Relaxed structures: Sn3O4

In Sn3O4, one Sn atom in 12 (3-fold site) was replaced by Mo, Ag or Au. All runs used one cell of 28 atoms, in which the atoms and the lattice relaxed.

Mo substituting for Sn (3-fold site) in Sn3O4 (P21/c), 1 in 12, spin-polarized, relaxed in r2SCAN+rVV10:
28
Lattice="-0.3817 4.7439 5.8169 -0.4122 -4.7131 5.7878 7.7597 0.0273 0.0654" pbc="T T T"
O 6.847 -0.886 1.636
Sn 4.962 0.017 1.755
O 1.723 -1.47 2.809
Sn 7.545 -2.298 2.929
O 5.779 1.444 2.988
Sn -0.174 2.37 2.955
Mo 2.339 -0.249 4.179
O 0.686 0.936 4.248
O 6.68 -1.322 4.546
Sn 4.768 -2.204 4.627
Sn 4.603 2.19 4.567
O 6.633 3.323 4.567
Sn -0.391 0.051 5.815
O 1.452 3.9 5.777
O 5.429 -3.716 5.864
O 1.541 -0.804 5.875
O 5.508 0.936 5.942
Sn 2.192 2.346 6.89
O 0.268 -3.286 7.098
Sn 2.153 -2.417 7.089
O 0.306 1.473 7.101
O 6.503 -0.884 7.479
Sn 4.625 0.019 7.627
O 1.266 -1.427 8.687
O 5.275 1.604 8.799
Sn 1.997 0.064 9.915
O 0.098 1.029 10.003
Sn 6.907 0.075 11.615

Mo substituting for Sn (3-fold site) in Sn3O4 (P21/c), 1 in 12, spin-polarized, relaxed in rVV10:
28
Lattice="-0.5132 4.9287 5.9132 -0.4369 -4.8957 5.8906 8.0122 -0.0599 -0.0204" pbc="T T T"
O 7.141 -1.035 1.607
Sn 5.199 -0.118 1.702
O 1.834 -1.57 2.882
O 5.925 1.407 2.959
Mo 2.103 -0.175 4.131
O 0.62 1.092 4.393
O 6.913 -1.454 4.531
O 6.776 3.39 4.535
Sn 4.682 2.157 4.551
Sn 4.985 -2.418 4.706
O 5.664 -4.038 5.883
O 1.522 -0.767 5.925
Sn 7.513 -0.01 5.924
O 5.607 0.853 5.943
O 1.41 4.077 5.879
Sn 2.131 2.398 6.916
Sn 2.128 -2.484 7.189
O 0.237 -3.443 7.28
O 0.221 1.498 7.269
O 6.577 -1.041 7.486
Sn 4.693 -0.033 7.686
O 1.174 -1.455 8.8
Sn -0.73 2.483 8.846
Sn 7.298 -2.453 8.856
O 5.358 1.594 8.868
Sn 1.905 0.077 10.046
O 0.01 1.103 10.219
Sn 7.039 -0.039 11.74

Ag substituting for Sn (3-fold site) in Sn3O4 (P21/c), 1 in 12, relaxed in r2SCAN+rVV10:
28
Lattice="-0.373 4.7984 5.875 -0.3352 -4.7271 5.8153 7.6548 -0.0267 0.1169" pbc="T T T"
O 6.635 -0.993 1.684
Sn 4.827 0.055 1.852
O 1.679 -1.493 2.82
Sn -0.149 -2.318 2.912
Sn -0.158 2.373 2.993
O 5.631 1.444 3.086
Ag 2.746 0.037 4.067
O 0.6 1.092 4.318
O 6.602 -1.409 4.629
O 6.437 3.383 4.633
Sn 4.727 -2.322 4.696
Sn 4.698 2.252 4.761
Sn -0.224 0.016 5.807
O 1.393 3.889 5.808
Sn 7.235 -4.748 5.933
O 1.578 -0.868 5.874
O 5.374 -3.832 5.972
O 5.507 0.858 6.003
O 0.333 -3.323 7.147
Sn 2.175 -2.344 7.051
Sn 2.138 2.452 7.062
O 0.354 1.435 7.197
O 6.475 -0.972 7.562
Sn 4.656 -0.006 7.702
O 1.347 -1.431 8.735
O 5.264 1.541 8.932
Sn 1.973 0.076 9.977
O 0.117 1.008 10.096

Ag substituting for Sn (3-fold site) in Sn3O4 (P21/c), 1 in 12, relaxed in rVV10:
28
Lattice="-0.3787 4.9893 5.9449 -0.4032 -4.937 5.8984 7.8331 0.023 0.0807" pbc="T T T"
Sn 7.779 0.04 0.123
O 6.886 -0.949 1.749
Sn 5.015 0.08 1.944
O 1.817 -1.802 2.889
Sn -0.145 -2.462 2.969
Sn -0.181 2.506 3.025
O 5.724 1.66 3.093
Ag 2.6 0.057 3.898
O 0.569 1.138 4.352
O 6.744 -1.444 4.64
O 6.649 3.581 4.694
Sn 4.837 -2.419 4.777
Sn 4.848 2.48 4.852
O 1.562 -0.859 5.926
Sn -0.295 -0.006 5.85
O 1.464 4.084 5.946
O 5.561 0.88 5.978
O 5.453 -4.023 6.052
Sn 2.111 2.406 7.024
Sn 2.144 -2.385 7.127
O 0.252 1.476 7.236
O 0.282 -3.429 7.254
O 6.543 -0.967 7.605
Sn 4.725 0.084 7.767
O 1.289 -1.49 8.871
O 5.379 1.667 8.99
Sn 1.968 0.054 10.12
O 0.085 1.021 10.261

Au substituting for Sn (3-fold site) in Sn3O4 (P21/c), 1 in 12, relaxed in r2SCAN+rVV10:
28
Lattice="-0.3803 4.8629 5.8137 -0.2347 -4.8045 5.7704 7.6323 -0.1074 0.1786" pbc="T T T"
Sn 7.527 -0.125 0.218
O 6.644 -1.117 1.808
Sn 4.885 -0.067 2.038
Sn -0.102 -2.409 2.926
O 1.738 -1.591 2.851
Sn -0.146 2.469 2.969
O 5.71 1.384 3.134
Au 2.678 0.364 3.485
O 0.699 1.124 4.244
O 6.643 -1.544 4.678
O 6.408 3.307 4.698
Sn 4.756 -2.507 4.792
Sn 4.652 2.123 4.759
Sn -0.145 -0.008 5.741
O 1.654 -0.851 5.806
O 1.386 3.953 5.804
O 5.383 -4.09 6.044
O 5.53 0.747 5.978
Sn 2.252 -2.331 6.977
Sn 2.159 2.457 6.978
O 0.392 -3.344 7.075
O 0.374 1.463 7.106
O 6.525 -1.051 7.565
Sn 4.704 -0.109 7.693
O 1.408 -1.38 8.654
O 5.302 1.431 8.941
Sn 2.043 0.089 9.925
O 0.165 0.974 10.025

Au substituting for Sn (3-fold site) in Sn3O4 (P21/c), 1 in 12, relaxed in rVV10:
28
Lattice="-0.4084 5.0073 5.9243 -0.272 -4.9626 5.8919 7.777 -0.1014 0.1468" pbc="T T T"
Sn 7.667 -0.116 0.188
O 6.798 -1.125 1.827
Sn 4.994 -0.069 2.074
O 1.817 -1.729 2.93
Sn -0.11 -2.489 2.991
Sn -0.168 2.541 3.023
O 5.771 1.476 3.155
Au 2.658 0.324 3.496
O 0.707 1.15 4.32
O 6.769 -1.572 4.726
O 6.533 3.407 4.761
Sn 4.851 -2.567 4.891
Sn 4.744 2.203 4.86
O 1.675 -0.849 5.938
Sn -0.169 -0.018 5.855
O 1.403 4.115 5.934
O 5.6 0.731 6.049
O 5.428 -4.26 6.132
Sn 2.23 -2.413 7.104
Sn 2.145 2.502 7.053
O 0.335 -3.444 7.215
O 0.322 1.51 7.231
O 6.618 -1.085 7.682
Sn 4.774 -0.1 7.837
O 1.395 -1.465 8.845
O 5.35 1.527 9.069
Sn 2.018 0.089 10.104
O 0.101 0.992 10.226
